Relaxed surfaces of Sm2O3 (C2/m)

Miller indices refer to the conventional cell with roughly a = 14.2 Å, b = 3.6 Å, c = 8.9 Å, beta = 99.9°. A slab's termination, or an adsorbate's site, needn't be the most stable one. Unless it was free, the lattice is the bulk crystal's, which may come from another functional.

A (20-1) slab with O added as an adsorbate (O37Sm24), relaxed in r2SCAN with the first 42 atoms held:
61
Lattice="7.2279 0 0 1.807 10.3618 0 0 0 26.2234" pbc="T T F"
O 3.614 8.152 6.545
O 7.228 8.152 6.545
O 3.614 1.24 6.569
O 7.228 1.24 6.569
Sm 1.807 9.331 7.182
Sm 5.421 9.331 7.182
Sm 1.807 2.269 7.397
Sm 5.421 2.269 7.397
O 1.807 4.704 7.498
O 5.421 4.704 7.498
Sm 3.614 6.124 7.664
Sm 7.228 6.124 7.664
O 1.807 7.582 8.745
O 5.421 7.582 8.745
O 1.807 0.103 8.811
O 5.421 0.103 8.811
O 3.614 2.88 9.056
O 7.228 2.88 9.056
O 3.614 5.666 10.024
O 7.228 5.666 10.024
Sm 1.807 4.193 10.169
Sm 5.421 4.193 10.169
Sm 3.614 0.959 10.323
Sm 7.228 0.959 10.323
Sm 3.614 8.035 10.314
Sm 7.228 8.035 10.314
O 1.807 9.234 11.16
O 5.421 9.234 11.16
O 1.807 2.006 11.274
O 5.421 2.006 11.274
O 1.807 4.515 12.45
O 5.421 4.515 12.45
O 3.614 7.65 12.563
O 7.228 7.65 12.563
Sm 3.614 5.563 13.401
Sm 7.228 5.563 13.401
Sm 1.807 8.849 13.409
Sm 5.421 8.849 13.409
Sm 1.807 2.329 13.554
Sm 5.421 2.329 13.554
O 3.614 0.856 13.699
O 7.228 0.856 13.699
O 3.614 3.642 14.683
O 7.228 3.678 14.707
O 5.443 6.45 14.909
O 1.784 6.451 14.911
O 3.615 9.293 14.968
O 7.228 9.319 14.971
Sm 3.607 0.398 16.045
Sm 7.234 0.429 16.06
O 1.826 1.805 16.156
O 5.401 1.799 16.155
Sm 1.813 4.204 16.352
Sm 5.415 4.201 16.352
Sm 3.613 7.551 16.538
Sm 7.232 7.63 16.486
O 3.614 5.276 17.142
O 5.422 8.739 17.165
O 1.808 8.76 17.161
O 7.228 5.429 17.279
O 7.229 4.059 17.825

A (20-1) slab with O added as an adsorbate (O37Sm24), relaxed in r2SCAN with the first 42 atoms held:
61
Lattice="7.2279 0 0 1.807 10.3618 0 0 0 26.2234" pbc="T T F"
O 3.614 8.152 6.545
O 7.228 8.152 6.545
O 3.614 1.24 6.569
O 7.228 1.24 6.569
Sm 1.807 9.331 7.182
Sm 5.421 9.331 7.182
Sm 1.807 2.269 7.397
Sm 5.421 2.269 7.397
O 1.807 4.704 7.498
O 5.421 4.704 7.498
Sm 3.614 6.124 7.664
Sm 7.228 6.124 7.664
O 1.807 7.582 8.745
O 5.421 7.582 8.745
O 1.807 0.103 8.811
O 5.421 0.103 8.811
O 3.614 2.88 9.056
O 7.228 2.88 9.056
O 3.614 5.666 10.024
O 7.228 5.666 10.024
Sm 1.807 4.193 10.169
Sm 5.421 4.193 10.169
Sm 3.614 0.959 10.323
Sm 7.228 0.959 10.323
Sm 3.614 8.035 10.314
Sm 7.228 8.035 10.314
O 1.807 9.234 11.16
O 5.421 9.234 11.16
O 1.807 2.006 11.274
O 5.421 2.006 11.274
O 1.807 4.515 12.45
O 5.421 4.515 12.45
O 3.614 7.65 12.563
O 7.228 7.65 12.563
Sm 3.614 5.563 13.401
Sm 7.228 5.563 13.401
Sm 1.807 8.849 13.409
Sm 5.421 8.849 13.409
Sm 1.807 2.329 13.554
Sm 5.421 2.329 13.554
O 3.614 0.856 13.699
O 7.228 0.856 13.699
O 3.618 3.655 14.681
O 7.224 3.656 14.68
O 1.804 6.376 14.936
O 5.426 6.426 14.9
O 3.612 9.302 14.997
O 7.229 9.294 15.004
O 1.803 1.923 16.032
Sm 7.21 0.343 16.11
Sm 3.633 0.357 16.107
O 5.423 1.802 16.24
Sm 5.422 4.229 16.338
Sm 1.812 4.385 16.331
Sm 7.211 7.532 16.557
Sm 3.63 7.568 16.577
O 3.639 5.31 17.171
O 7.207 5.288 17.179
O 1.789 8.672 17.193
O 5.439 8.7 17.21
O 1.807 1.224 17.347

A (20-1) slab with O added as an adsorbate (O37Sm24), relaxed in r2SCAN with the first 42 atoms held:
61
Lattice="7.2279 0 0 1.807 10.3618 0 0 0 26.2234" pbc="T T F"
O 3.614 8.152 6.545
O 7.228 8.152 6.545
O 3.614 1.24 6.569
O 7.228 1.24 6.569
Sm 1.807 9.331 7.182
Sm 5.421 9.331 7.182
Sm 1.807 2.269 7.397
Sm 5.421 2.269 7.397
O 1.807 4.704 7.498
O 5.421 4.704 7.498
Sm 3.614 6.124 7.664
Sm 7.228 6.124 7.664
O 1.807 7.582 8.745
O 5.421 7.582 8.745
O 1.807 0.103 8.811
O 5.421 0.103 8.811
O 3.614 2.88 9.056
O 7.228 2.88 9.056
O 3.614 5.666 10.024
O 7.228 5.666 10.024
Sm 1.807 4.193 10.169
Sm 5.421 4.193 10.169
Sm 3.614 0.959 10.323
Sm 7.228 0.959 10.323
Sm 3.614 8.035 10.314
Sm 7.228 8.035 10.314
O 1.807 9.234 11.16
O 5.421 9.234 11.16
O 1.807 2.006 11.274
O 5.421 2.006 11.274
O 1.807 4.515 12.45
O 5.421 4.515 12.45
O 3.614 7.65 12.563
O 7.228 7.65 12.563
Sm 3.614 5.563 13.401
Sm 7.228 5.563 13.401
Sm 1.807 8.849 13.409
Sm 5.421 8.849 13.409
Sm 1.807 2.329 13.554
Sm 5.421 2.329 13.554
O 3.614 0.856 13.699
O 7.228 0.856 13.699
O 3.605 3.652 14.664
O 7.238 3.652 14.67
O 1.834 6.42 14.909
O 5.381 6.443 14.944
O 3.598 9.299 14.963
O 7.255 9.26 14.991
Sm 3.632 0.382 16.08
Sm 7.228 0.432 16.084
O 1.824 1.82 16.24
O 5.416 1.846 16.151
Sm 1.804 4.25 16.331
Sm 5.429 4.232 16.332
Sm 3.665 7.46 16.434
Sm 7.201 7.601 16.613
O 7.223 5.301 17.146
O 5.339 8.695 17.138
O 3.623 5.252 17.158
O 1.972 8.7 17.285
O 8.061 9.455 17.813

A (20-1) slab with H2O added as an adsorbate (H2O37Sm24), relaxed in r2SCAN with the first 42 atoms held:
63
Lattice="7.2279 0 0 1.807 10.3618 0 0 0 26.2234" pbc="T T F"
O 3.614 8.152 6.545
O 7.228 8.152 6.545
O 3.614 1.24 6.569
O 7.228 1.24 6.569
Sm 1.807 9.331 7.182
Sm 5.421 9.331 7.182
Sm 1.807 2.269 7.397
Sm 5.421 2.269 7.397
O 1.807 4.704 7.498
O 5.421 4.704 7.498
Sm 3.614 6.124 7.664
Sm 7.228 6.124 7.664
O 1.807 7.582 8.745
O 5.421 7.582 8.745
O 1.807 0.103 8.811
O 5.421 0.103 8.811
O 3.614 2.88 9.056
O 7.228 2.88 9.056
O 3.614 5.666 10.024
O 7.228 5.666 10.024
Sm 1.807 4.193 10.169
Sm 5.421 4.193 10.169
Sm 3.614 0.959 10.323
Sm 7.228 0.959 10.323
Sm 3.614 8.035 10.314
Sm 7.228 8.035 10.314
O 1.807 9.234 11.16
O 5.421 9.234 11.16
O 1.807 2.006 11.274
O 5.421 2.006 11.274
O 1.807 4.515 12.45
O 5.421 4.515 12.45
O 3.614 7.65 12.563
O 7.228 7.65 12.563
Sm 3.614 5.563 13.401
Sm 7.228 5.563 13.401
Sm 1.807 8.849 13.409
Sm 5.421 8.849 13.409
Sm 1.807 2.329 13.554
Sm 5.421 2.329 13.554
O 3.614 0.856 13.699
O 7.228 0.856 13.699
O 3.608 3.649 14.667
O 7.234 3.655 14.664
O 1.808 6.427 14.919
O 5.419 6.411 14.92
O 3.626 9.291 14.998
O 7.218 9.287 15.001
Sm 3.615 0.429 16.102
Sm 7.225 0.387 16.051
O 5.435 1.827 16.149
O 1.791 1.822 16.183
Sm 1.805 4.235 16.321
Sm 5.423 4.247 16.32
Sm 3.603 7.519 16.529
Sm 7.246 7.524 16.54
O 3.61 5.264 17.157
O 7.233 5.266 17.16
O 1.814 8.714 17.191
O 5.422 8.64 17.26
H 5.409 9.756 18.416
O 3.656 0.38 18.643
H 2.991 0.574 19.305

A (20-1) slab with H2O added as an adsorbate (H2O37Sm24), relaxed in r2SCAN with the first 42 atoms held:
63
Lattice="7.2279 0 0 1.807 10.3618 0 0 0 26.2234" pbc="T T F"
O 3.614 8.152 6.545
O 7.228 8.152 6.545
O 3.614 1.24 6.569
O 7.228 1.24 6.569
Sm 1.807 9.331 7.182
Sm 5.421 9.331 7.182
Sm 1.807 2.269 7.397
Sm 5.421 2.269 7.397
O 1.807 4.704 7.498
O 5.421 4.704 7.498
Sm 3.614 6.124 7.664
Sm 7.228 6.124 7.664
O 1.807 7.582 8.745
O 5.421 7.582 8.745
O 1.807 0.103 8.811
O 5.421 0.103 8.811
O 3.614 2.88 9.056
O 7.228 2.88 9.056
O 3.614 5.666 10.024
O 7.228 5.666 10.024
Sm 1.807 4.193 10.169
Sm 5.421 4.193 10.169
Sm 3.614 0.959 10.323
Sm 7.228 0.959 10.323
Sm 3.614 8.035 10.314
Sm 7.228 8.035 10.314
O 1.807 9.234 11.16
O 5.421 9.234 11.16
O 1.807 2.006 11.274
O 5.421 2.006 11.274
O 1.807 4.515 12.45
O 5.421 4.515 12.45
O 3.614 7.65 12.563
O 7.228 7.65 12.563
Sm 3.614 5.563 13.401
Sm 7.228 5.563 13.401
Sm 1.807 8.849 13.409
Sm 5.421 8.849 13.409
Sm 1.807 2.329 13.554
Sm 5.421 2.329 13.554
O 3.614 0.856 13.699
O 7.228 0.856 13.699
O 3.572 3.66 14.664
O 7.269 3.656 14.663
O 5.438 6.41 14.921
O 1.79 6.457 14.911
O 3.618 9.295 15.004
O 7.227 9.294 14.995
O 5.419 1.886 16.027
Sm 3.649 0.404 16.079
Sm 7.188 0.412 16.081
O 1.806 1.79 16.256
Sm 1.809 4.212 16.336
Sm 5.419 4.256 16.304
Sm 7.237 7.486 16.492
Sm 3.611 7.532 16.55
O 3.61 5.269 17.145
O 7.232 5.261 17.15
O 1.812 8.674 17.236
O 5.422 8.669 17.229
H 7.997 9.647 18.232
H 6.476 9.651 18.238
O 7.237 10.287 18.282
